Relaxed crystal structures

Al2GeO5 (Cmcm), relaxed in r2SCAN:
{"group": "Cmcm", "cell": {"a": 3.58, "b": 9.339, "c": 9.429}, "sites": [["Ge", "4c", 0, 0.1835, 0.25], ["Al", "8f", 0, 0.1371, 0.5617], ["O", "4c", 0, 0.7536, 0.25], ["O", "8f", 0, 0.0497, 0.1145], ["O", "8f", 0, 0.3121, 0.0782]]}

Al2HfO5 (Cmcm), relaxed in r2SCAN:
{"group": "Cmcm", "cell": {"a": 3.634, "b": 9.515, "c": 10.216}, "sites": [["Hf", "4c", 0, 0.1881, 0.25], ["Al", "8f", 0, 0.1368, 0.5474], ["O", "4c", 0, 0.7776, 0.25], ["O", "8f", 0, 0.0403, 0.1127], ["O", "8f", 0, 0.3102, 0.0618]]}

Al2TiO5 (C2/m), relaxed in r2SCAN:
{"group": "I2/m", "cell": {"a": 7.262, "b": 3.702, "c": 6.108, "beta": 93.33}, "sites": [["Ti", "2a", 0, 0, 0], ["Al", "4i", 0.3294, 0.5, 0.9152], ["O", "2b", 0, 0.5, 0], ["O", "4i", 0.0638, 0, 0.315], ["O", "4i", 0.2573, 0, 0.8913]]}

Al2SnO5 (Cmcm), relaxed in r2SCAN:
{"group": "Cmcm", "cell": {"a": 3.637, "b": 9.571, "c": 10.058}, "sites": [["Sn", "4c", 0, 0.1867, 0.25], ["Al", "8f", 0, 0.1362, 0.5528], ["O", "4c", 0, 0.7774, 0.25], ["O", "8f", 0, 0.0435, 0.1097], ["O", "8f", 0, 0.3102, 0.0659]]}

Al2SiO5 (Cmcm), relaxed in r2SCAN:
{"group": "Cmcm", "cell": {"a": 3.53, "b": 9.183, "c": 9.083}, "sites": [["Si", "4c", 0, 0.1844, 0.25], ["Al", "8f", 0, 0.1354, 0.5672], ["O", "4c", 0, 0.7392, 0.25], ["O", "8f", 0, 0.055, 0.1181], ["O", "8f", 0, 0.313, 0.0896]]}

Mg2WO5 (Cmcm), relaxed in HSEsol:
{"group": "Cmcm", "cell": {"a": 3.773, "b": 10.02, "c": 9.94}, "sites": [["W", "4c", 0, 0.1767, 0.25], ["Mg", "8f", 0, 0.1428, 0.5575], ["O", "4c", 0, 0.7152, 0.25], ["O", "8f", 0, 0.0444, 0.1244], ["O", "8f", 0, 0.2984, 0.0955]]}

CaTi2O5 (Cmcm), relaxed in HSEsol:
{"group": "Cmcm", "cell": {"a": 3.714, "b": 10.087, "c": 9.702}, "sites": [["Ca", "4c", 0, 0.0863, 0.25], ["Ti", "8f", 0, 0.3642, 0.0606], ["O", "4c", 0, 0.3097, 0.25], ["O", "8f", 0, 0.1722, 0.5261], ["O", "8f", 0, 0.4607, 0.617]]}

CaTi2O5 (Cmcm), relaxed in r2SCAN:
{"group": "Cmcm", "cell": {"a": 3.743, "b": 10.196, "c": 9.815}, "sites": [["Ca", "4c", 0, 0.0864, 0.25], ["Ti", "8f", 0, 0.3646, 0.0614], ["O", "4c", 0, 0.309, 0.25], ["O", "8f", 0, 0.1716, 0.5266], ["O", "8f", 0, 0.461, 0.6174]]}
